Relaxed structures from a DFT study of the aqueous equilibrium [Zn(H2O)6]²⁺ + H2P2O7²⁻ ⇌ [Zn(H2P2O7)(H2O)4] + 2 H2O; ligand, in any protonation state: pyrophosphate

They can include metastable forms and fragments. Learned potentials proposed many of the starting structures.

A dissolved species (12 H, 12 O, 2 P and 1 Zn atoms, singlet), relaxed in B3LYP-D4 in a continuum of water:
27
pbc="F F F"
Zn -0.06 0.038 -1.222
O 1.124 -2.201 1.254
P -0.47 -2.012 1.334
O -0.927 -1.172 0.168
O -1.12 -3.325 1.545
O -0.662 -1.124 2.682
P 0.037 0.301 3.049
O -0.061 0.475 4.517
O 1.368 0.325 2.351
O -0.884 1.382 2.28
O 1.568 0.954 -0.208
O -1.537 -0.695 -2.612
O 1.273 -1.588 -1.708
O 0.604 1.153 -2.934
O -1.331 1.602 -0.486
H 1.583 -1.378 1.547
H -1.706 1.604 2.751
H 1.515 0.777 0.772
H 1.543 1.919 -0.297
H -2.225 -1.2 -2.148
H -2.015 -0.011 -3.109
H 2.105 -1.299 -2.114
H 1.53 -2.009 -0.866
H 1.119 1.949 -2.724
H -0.095 1.451 -3.538
H -1.208 1.596 0.49
H -1.066 2.49 -0.775

A dissolved species (10 H, 11 O, 2 P and 1 Zn atoms, singlet), relaxed in B3LYP-D4 in a continuum of water:
24
pbc="F F F"
Zn -0.666 -0.41 0.477
O 1.418 -0.641 0.407
P 2.152 0.181 -0.622
O 1.762 -0.005 -2.053
O 3.72 0.011 -0.481
O 1.928 1.745 -0.234
P 0.511 2.519 -0.482
O -0.581 1.595 0.002
O 0.602 3.881 0.087
O 0.456 2.627 -2.08
O -2.81 -0.349 0.515
O -0.775 -2.475 1.054
O -0.821 -0.908 -1.634
O -0.635 0.086 2.558
H -0.934 -1.859 -1.787
H -3.225 -0.749 -0.267
H -1.079 -0.548 3.144
H 0.004 -2.98 0.769
H -1.046 0.945 2.749
H -3.219 -0.792 1.276
H -1.538 -2.954 0.693
H 0.658 1.77 -2.51
H 0.062 -0.681 -2.012
H 4.056 -0.01 0.433

A dissolved species (12 H, 12 O, 2 P and 1 Zn atoms, singlet), relaxed in B3LYP-D4 in a continuum of water:
27
pbc="F F F"
Zn -0.525 0.185 1.152
O 1.383 2.404 -2.32
P 0.704 1.121 -1.669
O 0.499 1.355 -0.196
O -0.473 0.73 -2.503
O 1.851 -0.01 -1.839
P 1.679 -1.594 -2.218
O 3.001 -2.108 -2.647
O 0.987 -2.259 -1.052
O 0.688 -1.532 -3.474
O -1.644 -0.959 2.587
O -2.214 1.49 0.952
O 1.135 -1.124 1.361
O 0.21 1.294 2.834
O -1.37 -1.106 -0.348
H 2.092 2.807 -1.788
H 0.009 -0.822 -3.343
H -1.904 -0.472 3.386
H -2.467 -1.335 2.234
H -2.734 1.633 1.759
H -1.98 2.377 0.633
H 1.011 -1.794 2.051
H 1.217 -1.627 0.504
H -0.144 2.196 2.898
H 1.175 1.4 2.828
H -0.623 -1.684 -0.65
H -1.566 -0.563 -1.134

A dissolved species (12 H, 12 O, 2 P and 1 Zn atoms, singlet), relaxed in B3LYP-D4 in a continuum of water:
27
pbc="F F F"
Zn -0.401 0.111 1.245
O 1.896 2.329 -1.935
P 1.006 1.11 -1.424
O 1.033 1.052 0.08
O -0.358 1.069 -2.049
O 1.905 -0.074 -2.036
P 1.438 -1.611 -2.363
O 2.52 -2.258 -3.141
O 0.998 -2.236 -1.065
O 0.167 -1.366 -3.308
O -1.688 -0.677 2.751
O -1.877 1.405 0.321
O 1.117 -1.374 1.557
O 0.217 1.43 2.801
O -1.291 -1.368 -0.034
H 1.683 3.18 -1.513
H -0.357 -0.584 -3.013
H -2.084 -0.038 3.366
H -2.432 -1.179 2.381
H -1.839 2.322 0.636
H -1.553 1.436 -0.61
H 0.834 -2.123 2.103
H 1.276 -1.751 0.656
H -0.482 1.779 3.378
H 0.686 2.209 2.459
H -0.538 -1.794 -0.525
H -1.875 -1.002 -0.716

A dissolved species with 12 outer waters (34 H, 23 O, 2 P and 1 Zn atoms, singlet), relaxed in B3LYP-D4 in a continuum of water:
60
pbc="F F F"
Zn -0.386 -0.649 -0.183
O 1.635 -0.179 0.101
P 2.538 0.243 -1.042
O 2.803 -0.792 -2.087
O 3.885 0.839 -0.506
O 1.79 1.493 -1.76
P 0.495 2.294 -1.192
O -0.601 1.273 -0.966
O 0.92 3.113 -0.011
O 0.117 3.22 -2.398
O -2.432 -1.072 -0.643
O -0.176 -2.588 0.728
O 0.087 -1.512 -2.166
O -0.938 -0.027 1.755
H 0.054 -2.494 -2.092
H -2.543 -1.506 -1.504
H -1.83 -0.301 2.016
H 0.645 -2.614 1.283
H -0.889 0.958 1.903
H -2.771 -1.712 0.034
H -0.037 -3.276 0.035
H -0.665 2.876 -2.975
H 1.036 -1.329 -2.357
H 3.748 1.548 0.219
O 3.282 2.561 1.339
H 3.047 1.89 2.014
H 2.419 2.831 0.941
O -1.92 2.371 -3.704
H -1.754 1.408 -3.878
H -2.556 2.373 -2.957
O 2.975 -3.279 -0.677
H 2.795 -3.011 0.248
H 2.985 -2.438 -1.184
O 2.42 0.143 2.672
H 2.03 0.115 1.767
H 1.731 0.528 3.261
O -0.667 2.608 2.154
H -0.066 2.844 1.406
H -1.544 2.998 1.916
O 0.506 -4.111 -1.419
H 0.397 -5.039 -1.672
H 1.468 -3.969 -1.215
O -1.414 -0.275 -4.15
H -0.906 -0.73 -3.438
H -2.224 -0.796 -4.252
O -3.078 3.592 1.272
H -3.841 3.351 1.819
H -3.195 3.09 0.429
O -3.146 2.168 -1.11
H -2.242 1.778 -1.001
H -3.751 1.414 -1.051
O -2.835 -2.703 1.481
H -3.231 -3.583 1.386
H -1.864 -2.841 1.401
O 0.643 1.509 4.327
H 0.108 1.97 3.641
H 0.009 0.954 4.805
O 2.21 -2.598 2.044
H 2.351 -1.702 2.43
H 2.374 -3.227 2.763

A dissolved species with 12 outer waters (36 H, 24 O, 2 P and 1 Zn atoms, singlet), relaxed in B3LYP-D4 in a continuum of water:
63
pbc="F F F"
Zn -0.974 -0.187 1.189
O -0.249 2.92 -1.931
P -0.307 1.383 -1.616
O -0.137 1.129 -0.144
O -1.539 0.794 -2.257
O 0.998 0.852 -2.387
P 1.756 -0.573 -2.562
O 3.215 -0.269 -2.416
O 1.143 -1.579 -1.633
O 1.446 -0.946 -4.068
O -1.846 -1.689 2.505
O -2.569 1.084 1.781
O 0.687 -1.48 0.936
O 0.158 0.786 2.792
O -2.24 -1.048 -0.36
H 0.58 3.376 -1.55
H 0.454 -1.069 -4.22
H -1.617 -1.468 3.445
H -2.821 -1.632 2.411
H -3.406 0.584 1.737
H -2.708 1.907 1.237
H 0.451 -2.409 1.156
H 0.914 -1.491 -0.038
H -0.087 1.721 2.874
H 1.119 0.771 2.524
H -1.862 -1.901 -0.71
H -2.166 -0.418 -1.116
O -0.58 -3.877 1.422
H -1.162 -3.273 1.939
H -0.346 -4.607 2.014
O -1.024 -3.259 -1.31
H -0.22 -2.743 -1.543
H -0.82 -3.657 -0.439
O 2.623 0.313 1.847
H 2.853 0.836 1.044
H 2.158 -0.478 1.502
O -2.944 3.306 0.325
H -3.318 3.001 -0.54
H -3.625 3.876 0.712
O -1.184 -1.084 -4.228
H -1.388 -0.416 -3.528
H -1.499 -1.927 -3.869
O 1.935 3.96 -0.986
H 2.522 3.19 -0.761
H 1.787 4.424 -0.148
O -3.798 2.304 -2.071
H -3.017 1.711 -2.195
H -4.553 1.708 -1.96
O -0.775 -0.848 4.83
H -0.352 -0.162 4.267
H -1.332 -0.359 5.455
O 6.056 1.076 0.108
H 5.759 0.155 -0.098
H 6.271 1.066 1.053
O 4.993 -1.361 -0.655
H 4.302 -1.032 -1.28
H 4.497 -1.758 0.077
O -4.332 -1.101 1.412
H -3.813 -1.196 0.581
H -5.201 -1.494 1.247
O 3.422 1.748 -0.434
H 4.38 1.717 -0.208
H 3.334 1.096 -1.164
